Relaxed crystal structures

AlAsO4 (P3121), relaxed in r2SCAN+D4:
{"group": "P3_121", "cell": {"a": 4.989, "c": 11.212}, "sites": [["Al", "3a", 0.4548, 0, "1/3"], ["As", "3b", 0.4525, 0, "5/6"], ["O", "6c", 0.4049, 0.3025, 0.3844], ["O", "6c", 0.4013, 0.2906, 0.8786]]}

As4O7 (R-3m), relaxed in r2SCAN+D4:
{"group": "R-3m", "cell": {"a": 7.914, "c": 18.594}, "sites": [["As", "6c", 0, 0, 0.2262], ["As", "18h", 0.1372, -0.1372, 0.0886], ["O", "6c", 0, 0, 0.3125], ["O", "18h", 0.1155, -0.1155, 0.1868], ["O", "18h", -0.1147, 0.1147, 0.0673]]}

TiSiAs4O14 (C2), relaxed in r2SCAN+D4:
{"group": "I2", "cell": {"a": 6.64, "b": 7.792, "c": 9.216, "beta": 103.8}, "sites": [["Ti", "2a", 0, 0.354, 0], ["Si", "2b", 0, 0.3461, 0.5], ["As", "4c", 0.2162, -0.0128, 0.1936], ["As", "4c", 0.2011, -0.002, 0.7083], ["O", "4c", 0.0029, 0.893, 0.2383], ["O", "4c", 0.3919, 0.0229, 0.3523], ["O", "4c", 0.3873, 0.0155, 0.8685], ["O", "4c", 0.1417, 0.1804, 0.1281], ["O", "4c", 0.1201, 0.1912, 0.6385], ["O", "4c", 0.2747, 0.8483, 0.0711], ["O", "4c", 0.2488, 0.8685, 0.5773]]}

As8O13 (R3m), relaxed in r2SCAN+D4:
{"group": "R3m", "cell": {"a": 7.856, "c": 18.743}, "sites": [["As", "3a", 0, 0, 0.2255], ["As", "9b", 0.1384, -0.1384, 0.0891], ["O", "3a", 0, 0, 0.3112], ["O", "9b", 0.1161, -0.1161, 0.1863], ["O", "9b", -0.116, 0.116, 0.0677], ["As", "3a", 0, 0, -0.2309], ["As", "9b", -0.1372, 0.1372, -0.0899], ["O", "9b", -0.1162, 0.1162, -0.1849], ["O", "9b", 0.1154, -0.1154, -0.066]]}

NbAs7O13 (R3m), relaxed in r2SCAN+D4:
{"group": "R3m", "cell": {"a": 7.783, "c": 19.119}, "sites": [["Nb", "3a", 0, 0, 0.2255], ["As", "9b", 0.1416, -0.1416, 0.0863], ["O", "3a", 0, 0, 0.3156], ["O", "9b", 0.1277, -0.1277, 0.181], ["O", "9b", -0.117, 0.117, 0.067], ["As", "3a", 0, 0, -0.2336], ["As", "9b", -0.1393, 0.1393, -0.0956], ["O", "9b", -0.1171, 0.1171, -0.1882], ["O", "9b", 0.1179, -0.1179, -0.0723]]}

As8O13 (R3m), relaxed in r2SCAN:
{"group": "R3m", "cell": {"a": 8.028, "c": 19.08}, "sites": [["As", "3a", 0, 0, 0.224], ["As", "9b", 0.1351, -0.1351, 0.0901], ["O", "3a", 0, 0, 0.3081], ["O", "9b", 0.1138, -0.1138, 0.1855], ["O", "9b", -0.1137, 0.1137, 0.0689], ["As", "3a", 0, 0, -0.2287], ["As", "9b", -0.1341, 0.1341, -0.0903], ["O", "9b", -0.1139, 0.1139, -0.1837], ["O", "9b", 0.1132, -0.1132, -0.0667]]}

As8O13 (R-3m), relaxed in r2SCAN+D4:
{"group": "R-3m", "cell": {"a": 7.868, "c": 37.559}, "sites": [["As", "6c", 0, 0, 0.1132], ["As", "18h", -0.1375, 0.1375, 0.0453], ["O", "6c", 0, 0, 0.1558], ["O", "18h", -0.1157, 0.1157, 0.0932], ["O", "18h", 0.1153, -0.1153, 0.0338], ["As", "6c", 0, 0, 0.6151], ["As", "18h", -0.1376, 0.1376, 0.5445], ["O", "18h", -0.1164, 0.1164, 0.5925], ["O", "18h", 0.1157, -0.1157, 0.5333]]}

As8O13 (Pmn21), relaxed in r2SCAN+D4:
{"group": "Pmn2_1", "cell": {"a": 7.856, "b": 7.728, "c": 11.008}, "sites": [["As", "2a", 0, 0.4499, -0.098], ["As", "2a", 0, 0.0389, -0.0987], ["As", "4b", 0.2075, 0.2558, 0.1082], ["O", "2a", 0, 0.6185, -0.1833], ["O", "2a", 0, 0.2528, -0.1745], ["O", "2a", 0, 0.2616, 0.1764], ["O", "4b", 0.1743, 0.4343, -0.0004], ["O", "4b", 0.1739, 0.0816, 0.0027], ["As", "2a", 0, 0.9637, 0.3601], ["As", "2a", 0, 0.5449, 0.3536], ["As", "4b", 0.2059, 0.7602, 0.1491], ["O", "2a", 0, 0.7525, 0.429], ["O", "2a", 0, 0.7639, 0.0784], ["O", "4b", 0.1744, 0.9353, 0.2557], ["O", "4b", 0.173, 0.5822, 0.2506]]}
